Relaxed structures from a DFT study of NH3 adsorbed on amorphous Si3N4 with 4.3 NH2 and 4.3 NH per nm²

They can include metastable forms and reference structures, such as a clean host or a free molecule. Learned potentials proposed many of the starting structures, and made any amorphous part.

A slab (H31N47Si31), relaxed in r2SCAN+rVV10 with the first 39 atoms held:
109
Lattice="10.7284 0 0 0.5929 10.8538 0 0 0 26" pbc="T T F"
H 2.188 4.547 5
H 5.754 2.33 5.18
H 10.494 4.261 5.169
H 3.997 7.335 5.398
H 6.981 8.052 5.417
H 3.483 2.948 5.589
H 6.258 10.457 5.727
H 5.228 4.859 5.786
Si 1.007 4.577 5.898
H 1.956 8.568 6.009
H 10.335 1.802 6.179
N 3.734 6.919 6.282
Si 5.192 1.868 6.478
N 3.711 2.662 6.536
N 8.811 6.255 6.483
H 2.967 10.382 6.474
N 5.474 0.144 6.553
H 8.732 0.884 6.606
H 11.187 8.916 6.608
N 0.959 6.191 6.706
Si 7.428 7.49 6.714
N 8.138 0.096 6.828
Si 4.791 5.75 6.882
Si 2.231 7.385 6.867
N 10.335 8.554 7.019
N 1.193 3.546 7.276
Si 10.277 6.88 7.401
N 3.258 10.443 7.433
Si 10.619 2.415 7.501
N 6.178 6.616 7.522
Si 6.697 0.455 7.707
N 6.376 2.136 7.84
Si 2.889 3.427 7.774
Si 9.291 9.658 7.783
Si 8.696 4.95 7.914
N 7.897 8.588 7.904
N 9.094 3.269 7.985
N 3.942 4.813 8.137
N 2.371 7.853 8.543
Si 2.248 0.801 8.607
N 0.531 1.138 8.579
Si 3.46 9.269 8.649
Si 7.491 3.033 8.84
N 9.794 5.971 8.788
N 7.276 4.75 8.899
N 3.069 2.268 8.997
N 4.97 8.655 9.002
Si 6.622 8.931 9.008
Si 6.404 6.202 9.217
N 7.116 10.533 9.338
N 9.686 10.48 9.316
Si 3.908 5.089 9.819
N 3.378 10.576 9.807
Si 10.561 0.225 9.942
Si 1.99 7.093 10.113
N 6.936 7.64 10.144
N 4.995 6.274 10.223
N 2.293 5.351 10.271
Si 10.05 5.757 10.447
N 7.766 2.459 10.46
Si 8.445 10.289 10.483
Si 3.633 2.446 10.621
N 4.631 3.784 10.609
Si 4.761 7.945 10.627
N 1.004 9.683 10.749
N 10.523 4.118 10.814
N 0.403 7.054 10.76
N 3.071 8.003 11.14
N 4.702 1.241 11.217
N 10.448 1.364 11.281
Si 9.418 2.788 11.261
N 8.955 8.82 11.312
Si 4.278 10.71 11.274
Si 1.456 4.275 11.389
Si 10.636 8.566 11.427
Si 6.412 1.731 11.51
H 5.02 4.068 11.499
N 8.746 6.037 11.521
N 2.21 2.71 11.59
Si 7.897 7.492 11.554
N 5.204 9.296 11.706
N 7.25 0.269 11.849
H 6.17 9.614 11.781
H 8.503 5.26 12.13
Si 2.173 9.258 12.116
Si 1.238 1.413 12.229
N 2.3 0.012 12.351
H 7.612 0.032 12.759
N 6.215 2.715 12.905
N 8.97 3.266 12.873
N 1.551 5.007 12.961
H 1.042 5.878 13.046
N 6.983 7.408 13.011
N 0.718 8.745 12.954
H 6.757 3.551 13.056
H 5.296 2.759 13.316
H 6.405 8.178 13.306
H 8.412 2.609 13.405
H 9.807 3.464 13.413
H 4.237 8.798 13.407
H 1.294 4.383 13.717
H 0.72 8.059 13.696
N 3.278 8.592 13.704
N 0.743 1.873 13.833
H 7.473 7.009 13.799
H 3.181 7.586 13.81
H 10.669 1.354 14.168
H 1.489 1.763 14.509
H 3.071 9.067 14.575

A slab (H31N47Si31), relaxed in r2SCAN+rVV10 with the first 39 atoms held:
109
Lattice="10.7284 0 0 0.5929 10.8538 0 0 0 26" pbc="T T F"
H 2.188 4.547 5
H 5.754 2.33 5.18
H 10.494 4.261 5.169
H 3.997 7.335 5.398
H 6.981 8.052 5.417
H 3.483 2.948 5.589
H 6.258 10.457 5.727
H 5.228 4.859 5.786
Si 1.007 4.577 5.898
H 1.956 8.568 6.009
H 10.335 1.802 6.179
N 3.734 6.919 6.282
Si 5.192 1.868 6.478
N 3.711 2.662 6.536
N 8.811 6.255 6.483
H 2.967 10.382 6.474
N 5.474 0.144 6.553
H 8.732 0.884 6.606
H 11.187 8.916 6.608
N 0.959 6.191 6.706
Si 7.428 7.49 6.714
N 8.138 0.096 6.828
Si 4.791 5.75 6.882
Si 2.231 7.385 6.867
N 10.335 8.554 7.019
N 1.193 3.546 7.276
Si 10.277 6.88 7.401
N 3.258 10.443 7.433
Si 10.619 2.415 7.501
N 6.178 6.616 7.522
Si 6.697 0.455 7.707
N 6.376 2.136 7.84
Si 2.889 3.427 7.774
Si 9.291 9.658 7.783
Si 8.696 4.95 7.914
N 7.897 8.588 7.904
N 9.094 3.269 7.985
N 3.942 4.813 8.137
N 2.371 7.853 8.543
Si 2.264 0.795 8.617
N 0.543 1.141 8.562
Si 3.485 9.261 8.63
Si 7.494 3.031 8.839
N 9.801 5.964 8.787
N 7.275 4.743 8.893
N 3.08 2.263 8.999
N 4.98 8.628 8.994
Si 6.636 8.921 9.036
Si 6.421 6.202 9.217
N 7.102 10.533 9.343
N 9.645 10.529 9.309
Si 3.918 5.094 9.82
N 3.426 10.559 9.81
Si 10.523 0.273 9.894
Si 1.969 7.069 10.101
N 7.01 7.602 10.116
N 5.006 6.281 10.235
N 2.296 5.345 10.273
Si 10.036 5.748 10.449
N 7.782 2.463 10.461
Si 8.427 10.337 10.505
Si 3.656 2.446 10.624
N 4.635 3.794 10.606
Si 4.72 7.942 10.615
N 0.964 9.686 10.602
N 10.525 4.114 10.822
N 0.388 7.052 10.761
N 3.04 7.999 11.136
N 4.74 1.265 11.241
N 10.475 1.36 11.267
Si 9.426 2.777 11.275
Si 4.375 10.704 11.269
Si 1.459 4.255 11.382
Si 10.64 8.576 11.413
N 8.967 8.86 11.351
Si 6.447 1.771 11.549
H 5.061 4.061 11.485
N 8.732 6.034 11.515
N 2.224 2.696 11.582
Si 7.915 7.516 11.555
N 5.239 9.272 11.612
Si 2.144 9.373 11.827
N 7.38 0.382 11.892
Si 1.262 1.4 12.224
H 8.563 5.318 12.214
N 2.937 10.837 12.316
H 5.873 9.151 12.396
H 7.88 10.68 12.729
N 6.202 2.801 12.892
N 8.992 3.226 12.896
N 0.862 8.814 12.868
N 1.576 4.959 12.964
N 7.048 7.677 13.037
H 6.815 3.563 13.132
H 1.106 5.848 13.082
H 6.274 7.038 13.242
H 5.292 2.856 13.319
H 8.473 2.527 13.414
H 9.831 3.432 13.43
H 3.586 5.817 13.449
H 4.022 7.368 13.512
H 0.974 8.139 13.61
H 1.316 4.325 13.712
N 0.772 1.832 13.831
N 4.329 6.437 13.78
H 7.64 7.757 13.853
H 10.691 1.312 14.149
H 1.513 1.685 14.507
H 4.298 6.406 14.794

A slab (H31N47Si31), relaxed in r2SCAN+rVV10 with the first 39 atoms held:
109
Lattice="10.7284 0 0 0.5929 10.8538 0 0 0 26" pbc="T T F"
H 2.188 4.547 5
H 5.754 2.33 5.18
H 10.494 4.261 5.169
H 3.997 7.335 5.398
H 6.981 8.052 5.417
H 3.483 2.948 5.589
H 6.258 10.457 5.727
H 5.228 4.859 5.786
Si 1.007 4.577 5.898
H 1.956 8.568 6.009
H 10.335 1.802 6.179
N 3.734 6.919 6.282
Si 5.192 1.868 6.478
N 3.711 2.662 6.536
N 8.811 6.255 6.483
H 2.967 10.382 6.474
N 5.474 0.144 6.553
H 8.732 0.884 6.606
H 11.187 8.916 6.608
N 0.959 6.191 6.706
Si 7.428 7.49 6.714
N 8.138 0.096 6.828
Si 4.791 5.75 6.882
Si 2.231 7.385 6.867
N 10.335 8.554 7.019
N 1.193 3.546 7.276
Si 10.277 6.88 7.401
N 3.258 10.443 7.433
Si 10.619 2.415 7.501
N 6.178 6.616 7.522
Si 6.697 0.455 7.707
N 6.376 2.136 7.84
Si 2.889 3.427 7.774
Si 9.291 9.658 7.783
Si 8.696 4.95 7.914
N 7.897 8.588 7.904
N 9.094 3.269 7.985
N 3.942 4.813 8.137
N 2.371 7.853 8.543
Si 2.264 0.795 8.615
N 0.542 1.139 8.559
Si 3.487 9.26 8.63
Si 7.495 3.031 8.836
N 9.799 5.963 8.789
N 7.276 4.742 8.896
N 3.075 2.263 9
N 4.98 8.626 8.999
Si 6.638 8.919 9.041
Si 6.423 6.203 9.218
N 7.104 10.532 9.343
N 9.648 10.53 9.31
Si 3.92 5.095 9.82
N 3.428 10.56 9.806
Si 10.53 0.268 9.893
Si 1.968 7.069 10.101
N 7.023 7.596 10.111
N 5.009 6.282 10.24
N 2.295 5.343 10.269
N 7.787 2.459 10.458
Si 10.03 5.752 10.454
Si 8.43 10.339 10.505
Si 3.654 2.45 10.623
N 4.638 3.79 10.591
Si 4.711 7.941 10.621
N 0.969 9.683 10.605
N 10.519 4.118 10.831
N 0.386 7.052 10.762
N 3.037 7.993 11.14
N 4.741 1.269 11.24
N 10.486 1.357 11.265
Si 9.436 2.771 11.271
Si 4.379 10.704 11.26
Si 1.459 4.264 11.388
Si 10.64 8.578 11.416
N 8.968 8.864 11.351
Si 6.45 1.768 11.532
H 5.106 4.009 11.464
N 8.733 6.045 11.531
N 2.226 2.706 11.589
Si 7.909 7.527 11.562
N 5.258 9.28 11.59
Si 2.149 9.367 11.834
N 7.387 0.387 11.9
Si 1.272 1.4 12.224
H 8.54 5.329 12.221
N 2.944 10.835 12.312
H 5.802 9.131 12.436
H 7.817 10.642 12.699
N 6.19 2.879 12.824
N 9.012 3.165 12.917
N 0.861 8.817 12.872
N 1.569 4.994 12.957
N 7.041 7.703 13.04
H 1.078 5.872 13.066
H 6.99 3.358 13.219
H 3.792 5.81 13.287
H 6.255 7.077 13.254
H 8.652 2.356 13.414
H 9.852 3.446 13.414
H 5.155 4.941 13.414
H 5.492 2.621 13.506
H 0.975 8.141 13.613
H 1.353 4.371 13.726
N 4.729 5.821 13.69
N 0.794 1.821 13.839
H 7.636 7.785 13.855
H 10.751 1.259 14.177
H 1.56 1.698 14.492
H 4.595 5.765 14.695

A slab (H31N47Si31), relaxed in r2SCAN+rVV10 with the first 39 atoms held:
109
Lattice="10.7284 0 0 0.5929 10.8538 0 0 0 26" pbc="T T F"
H 2.188 4.547 5
H 5.754 2.33 5.18
H 10.494 4.261 5.169
H 3.997 7.335 5.398
H 6.981 8.052 5.417
H 3.483 2.948 5.589
H 6.258 10.457 5.727
H 5.228 4.859 5.786
Si 1.007 4.577 5.898
H 1.956 8.568 6.009
H 10.335 1.802 6.179
N 3.734 6.919 6.282
Si 5.192 1.868 6.478
N 3.711 2.662 6.536
N 8.811 6.255 6.483
H 2.967 10.382 6.474
N 5.474 0.144 6.553
H 8.732 0.884 6.606
H 11.187 8.916 6.608
N 0.959 6.191 6.706
Si 7.428 7.49 6.714
N 8.138 0.096 6.828
Si 4.791 5.75 6.882
Si 2.231 7.385 6.867
N 10.335 8.554 7.019
N 1.193 3.546 7.276
Si 10.277 6.88 7.401
N 3.258 10.443 7.433
Si 10.619 2.415 7.501
N 6.178 6.616 7.522
Si 6.697 0.455 7.707
N 6.376 2.136 7.84
Si 2.889 3.427 7.774
Si 9.291 9.658 7.783
Si 8.696 4.95 7.914
N 7.897 8.588 7.904
N 9.094 3.269 7.985
N 3.942 4.813 8.137
N 2.371 7.853 8.543
Si 2.264 0.795 8.615
N 0.542 1.139 8.559
Si 3.487 9.26 8.63
Si 7.495 3.031 8.836
N 9.8 5.963 8.789
N 7.276 4.743 8.896
N 3.075 2.263 9
N 4.98 8.627 8.999
Si 6.637 8.919 9.041
Si 6.423 6.203 9.218
N 7.104 10.533 9.343
N 9.648 10.531 9.31
Si 3.92 5.095 9.82
N 3.428 10.56 9.806
Si 10.53 0.267 9.892
Si 1.968 7.069 10.101
N 7.023 7.597 10.111
N 5.009 6.282 10.239
N 2.295 5.343 10.269
N 7.787 2.459 10.457
Si 10.03 5.752 10.454
Si 8.43 10.34 10.505
Si 3.654 2.45 10.623
N 4.638 3.79 10.592
Si 4.711 7.941 10.621
N 0.969 9.682 10.605
N 10.519 4.118 10.83
N 0.386 7.052 10.763
N 3.038 7.993 11.14
N 4.741 1.27 11.24
N 10.486 1.357 11.265
Si 9.436 2.77 11.271
Si 4.38 10.704 11.26
Si 1.458 4.264 11.387
Si 10.641 8.578 11.415
N 8.969 8.865 11.35
Si 6.45 1.769 11.531
H 5.105 4.011 11.465
N 8.732 6.045 11.531
N 2.226 2.706 11.59
Si 7.909 7.528 11.562
N 5.258 9.28 11.591
Si 2.149 9.367 11.833
N 7.387 0.387 11.9
Si 1.273 1.399 12.224
H 8.54 5.33 12.221
N 2.945 10.835 12.312
H 5.805 9.132 12.434
H 7.816 10.643 12.699
N 6.191 2.881 12.823
N 9.013 3.164 12.917
N 0.861 8.817 12.872
N 1.568 4.995 12.956
N 7.043 7.708 13.041
H 1.079 5.874 13.065
H 6.992 3.357 13.218
H 3.794 5.816 13.269
H 6.255 7.084 13.256
H 8.655 2.355 13.415
H 9.854 3.444 13.413
H 5.156 4.95 13.424
H 5.494 2.621 13.506
H 0.975 8.14 13.612
H 1.356 4.373 13.727
N 4.726 5.833 13.685
N 0.794 1.819 13.839
H 7.638 7.791 13.855
H 10.752 1.254 14.178
H 1.56 1.699 14.492
H 4.577 5.787 14.688
